Relaxed structures: GeBi4STe6

In GeBi4STe6, one Te atom in 18 (site 3 of 3) was replaced by Cl, Se or Br. All runs used one cell of 36 atoms, in which the atoms and the lattice relaxed.

GeBi4STe6 (P-3m1), relaxed in rVV10 (our DFT code):
{"group": "P-3m1", "cell": {"a": 4.393, "c": 24.023}, "sites": [["Bi", "2d", "1/3", "2/3", 0.572], ["Bi", "2d", "1/3", "2/3", 0.8399], ["Ge", "1a", 0, 0, 0], ["S", "1b", 0, 0, 0.5], ["Te", "2c", 0, 0, 0.2341], ["Te", "2d", "1/3", "2/3", 0.071], ["Te", "2d", "1/3", "2/3", 0.3539]]}

GeBi4STe6 (P-3m1), relaxed in LDA (CP2K):
{"group": "P-3m1", "cell": {"a": 4.273, "c": 23.208}, "sites": [["Bi", "2d", "1/3", "2/3", 0.572], ["Bi", "2d", "1/3", "2/3", 0.8401], ["Ge", "1a", 0, 0, 0], ["S", "1b", 0, 0, 0.5], ["Te", "2c", 0, 0, 0.2357], ["Te", "2d", "1/3", "2/3", 0.0703], ["Te", "2d", "1/3", "2/3", 0.3523]]}

Cl substituting for Te (site 3 of 3) in GeBi4STe6 (P-3m1), 1 in 18, relaxed in r2SCAN+rVV10 (our DFT code):
{"group": "P31m", "cell": {"a": 7.508, "c": 23.821}, "sites": [["Bi", "1a", 0, 0, 0.1611], ["Bi", "1a", 0, 0, 0.4292], ["Bi", "2b", "1/3", "2/3", 0.1546], ["Bi", "2b", "1/3", "2/3", 0.4291], ["Bi", "3c", 0, 0.3335, 0.5707], ["Bi", "3c", 0, 0.3353, 0.845], ["Cl", "1a", 0, 0, 0.9212], ["Ge", "3c", 0, 0.6459, 0.0023], ["S", "3c", 0, 0.6667, 0.5], ["Te", "1a", 0, 0, 0.6438], ["Te", "2b", "1/3", "2/3", 0.6434], ["Te", "2b", "1/3", "2/3", 0.9312], ["Te", "3c", 0, 0.3332, 0.3563], ["Te", "3c", 0, 0.3341, 0.067], ["Te", "3c", 0, 0.6604, 0.773], ["Te", "3c", 0, 0.6638, 0.2284]]}

Cl substituting for Te (site 3 of 3) in GeBi4STe6 (P-3m1), 1 in 18, relaxed in rVV10 (our DFT code):
{"group": "P31m", "cell": {"a": 7.631, "c": 23.85}, "sites": [["Bi", "1a", 0, 0, 0.1648], ["Bi", "1a", 0, 0, 0.4284], ["Bi", "2b", "1/3", "2/3", 0.16], ["Bi", "2b", "1/3", "2/3", 0.4284], ["Bi", "3c", 0, 0.3329, 0.5721], ["Bi", "3c", 0, 0.3333, 0.8401], ["Cl", "1a", 0, 0, 0.9211], ["Ge", "3c", 0, 0.6522, 0.001], ["S", "3c", 0, 0.6668, 0.4999], ["Te", "1a", 0, 0, 0.6469], ["Te", "2b", "1/3", "2/3", 0.6461], ["Te", "2b", "1/3", "2/3", 0.9283], ["Te", "3c", 0, 0.3333, 0.3539], ["Te", "3c", 0, 0.3361, 0.0688], ["Te", "3c", 0, 0.6627, 0.7667], ["Te", "3c", 0, 0.6654, 0.2351]]}

Cl substituting for Te (site 3 of 3) in GeBi4STe6 (P-3m1), 1 in 18, relaxed in LDA (CP2K):
{"group": "P31m", "cell": {"a": 7.413, "c": 23.112}, "sites": [["Bi", "1a", 0, 0, 0.1627], ["Bi", "1a", 0, 0, 0.4283], ["Bi", "2b", "1/3", "2/3", 0.1594], ["Bi", "2b", "1/3", "2/3", 0.4284], ["Bi", "3c", 0, 0.3319, 0.8411], ["Bi", "3c", 0, 0.3326, 0.572], ["Cl", "1a", 0, 0, 0.9269], ["Ge", "3c", 0, 0.658, 0.0003], ["S", "3c", 0, 0.6664, 0.4999], ["Te", "1a", 0, 0, 0.6485], ["Te", "2b", "1/3", "2/3", 0.6473], ["Te", "2b", "1/3", "2/3", 0.9289], ["Te", "3c", 0, 0.3332, 0.3525], ["Te", "3c", 0, 0.3363, 0.0678], ["Te", "3c", 0, 0.6618, 0.7659], ["Te", "3c", 0, 0.6659, 0.2358]]}

Se substituting for Te (site 3 of 3) in GeBi4STe6 (P-3m1), 1 in 18, relaxed in r2SCAN+rVV10 (our DFT code):
{"group": "P31m", "cell": {"a": 7.433, "c": 24.05}, "sites": [["Bi", "1a", 0, 0, 0.1532], ["Bi", "1a", 0, 0, 0.429], ["Bi", "2b", "1/3", "2/3", 0.1558], ["Bi", "2b", "1/3", "2/3", 0.4291], ["Bi", "3c", 0, 0.3333, 0.846], ["Bi", "3c", 0, 0.3335, 0.5717], ["Ge", "3c", 0, 0.6865, 0.9974], ["S", "3c", 0, 0.6665, 0.5004], ["Se", "1a", 0, 0, 0.9337], ["Te", "1a", 0, 0, 0.6451], ["Te", "2b", "1/3", "2/3", 0.6447], ["Te", "2b", "1/3", "2/3", 0.9307], ["Te", "3c", 0, 0.3334, 0.3559], ["Te", "3c", 0, 0.3369, 0.0671], ["Te", "3c", 0, 0.6607, 0.7728], ["Te", "3c", 0, 0.6684, 0.2282]]}

Se substituting for Te (site 3 of 3) in GeBi4STe6 (P-3m1), 1 in 18, relaxed in rVV10 (our DFT code):
{"group": "P31m", "cell": {"a": 7.59, "c": 23.931}, "sites": [["Bi", "1a", 0, 0, 0.1572], ["Bi", "1a", 0, 0, 0.4279], ["Bi", "2b", "1/3", "2/3", 0.1596], ["Bi", "2b", "1/3", "2/3", 0.428], ["Bi", "3c", 0, 0.3321, 0.8422], ["Bi", "3c", 0, 0.3335, 0.5729], ["Ge", "3c", 0, 0.6855, 0.9972], ["S", "3c", 0, 0.6667, 0.5005], ["Se", "1a", 0, 0, 0.9304], ["Te", "1a", 0, 0, 0.6477], ["Te", "2b", "1/3", "2/3", 0.6475], ["Te", "2b", "1/3", "2/3", 0.9288], ["Te", "3c", 0, 0.3335, 0.3533], ["Te", "3c", 0, 0.337, 0.0692], ["Te", "3c", 0, 0.6616, 0.7676], ["Te", "3c", 0, 0.6683, 0.2335]]}

Se substituting for Te (site 3 of 3) in GeBi4STe6 (P-3m1), 1 in 18, relaxed in LDA (CP2K):
{"group": "P31m", "cell": {"a": 7.379, "c": 23.162}, "sites": [["Bi", "1a", 0, 0, 0.1566], ["Bi", "1a", 0, 0, 0.4279], ["Bi", "2b", "1/3", "2/3", 0.1591], ["Bi", "2b", "1/3", "2/3", 0.4281], ["Bi", "3c", 0, 0.3311, 0.8428], ["Bi", "3c", 0, 0.3335, 0.5729], ["Ge", "3c", 0, 0.6851, 0.997], ["S", "3c", 0, 0.6669, 0.5005], ["Se", "1a", 0, 0, 0.9314], ["Te", "1a", 0, 0, 0.6491], ["Te", "2b", "1/3", "2/3", 0.6489], ["Te", "2b", "1/3", "2/3", 0.9296], ["Te", "3c", 0, 0.3336, 0.3519], ["Te", "3c", 0, 0.3379, 0.0682], ["Te", "3c", 0, 0.6611, 0.7666], ["Te", "3c", 0, 0.6685, 0.2346]]}

Br substituting for Te (site 3 of 3) in GeBi4STe6 (P-3m1), 1 in 18, relaxed in r2SCAN+rVV10 (our DFT code):
{"group": "P31m", "cell": {"a": 7.516, "c": 23.862}, "sites": [["Bi", "1a", 0, 0, 0.1614], ["Bi", "1a", 0, 0, 0.4292], ["Bi", "2b", "1/3", "2/3", 0.1551], ["Bi", "2b", "1/3", "2/3", 0.4291], ["Bi", "3c", 0, 0.3336, 0.5703], ["Bi", "3c", 0, 0.3394, 0.8437], ["Br", "1a", 0, 0, 0.9258], ["Ge", "3c", 0, 0.6451, 0.0029], ["S", "3c", 0, 0.6666, 0.4998], ["Te", "1a", 0, 0, 0.6431], ["Te", "2b", "1/3", "2/3", 0.6429], ["Te", "2b", "1/3", "2/3", 0.9311], ["Te", "3c", 0, 0.3326, 0.0677], ["Te", "3c", 0, 0.3331, 0.3565], ["Te", "3c", 0, 0.6637, 0.2287], ["Te", "3c", 0, 0.6638, 0.7719]]}

Br substituting for Te (site 3 of 3) in GeBi4STe6 (P-3m1), 1 in 18, relaxed in rVV10 (our DFT code):
{"group": "P31m", "cell": {"a": 7.644, "c": 23.862}, "sites": [["Bi", "1a", 0, 0, 0.1653], ["Bi", "1a", 0, 0, 0.4284], ["Bi", "2b", "1/3", "2/3", 0.1606], ["Bi", "2b", "1/3", "2/3", 0.4283], ["Bi", "3c", 0, 0.3333, 0.5716], ["Bi", "3c", 0, 0.3376, 0.8386], ["Br", "1a", 0, 0, 0.9247], ["Ge", "3c", 0, 0.6492, 0.0021], ["S", "3c", 0, 0.6668, 0.4998], ["Te", "1a", 0, 0, 0.6461], ["Te", "2b", "1/3", "2/3", 0.6455], ["Te", "2b", "1/3", "2/3", 0.9282], ["Te", "3c", 0, 0.3333, 0.3541], ["Te", "3c", 0, 0.3338, 0.0698], ["Te", "3c", 0, 0.6651, 0.2354], ["Te", "3c", 0, 0.6654, 0.7654]]}

Br substituting for Te (site 3 of 3) in GeBi4STe6 (P-3m1), 1 in 18, relaxed in LDA (CP2K):
{"group": "P31m", "cell": {"a": 7.438, "c": 23.071}, "sites": [["Bi", "1a", 0, 0, 0.1641], ["Bi", "1a", 0, 0, 0.4283], ["Bi", "2b", "1/3", "2/3", 0.16], ["Bi", "2b", "1/3", "2/3", 0.4282], ["Bi", "3c", 0, 0.3333, 0.5713], ["Bi", "3c", 0, 0.3377, 0.8395], ["Br", "1a", 0, 0, 0.9276], ["Ge", "3c", 0, 0.6522, 0.002], ["S", "3c", 0, 0.6669, 0.4997], ["Te", "1a", 0, 0, 0.6472], ["Te", "2b", "1/3", "2/3", 0.6466], ["Te", "2b", "1/3", "2/3", 0.929], ["Te", "3c", 0, 0.3333, 0.3526], ["Te", "3c", 0, 0.3334, 0.0691], ["Te", "3c", 0, 0.6646, 0.7646], ["Te", "3c", 0, 0.6652, 0.2363]]}
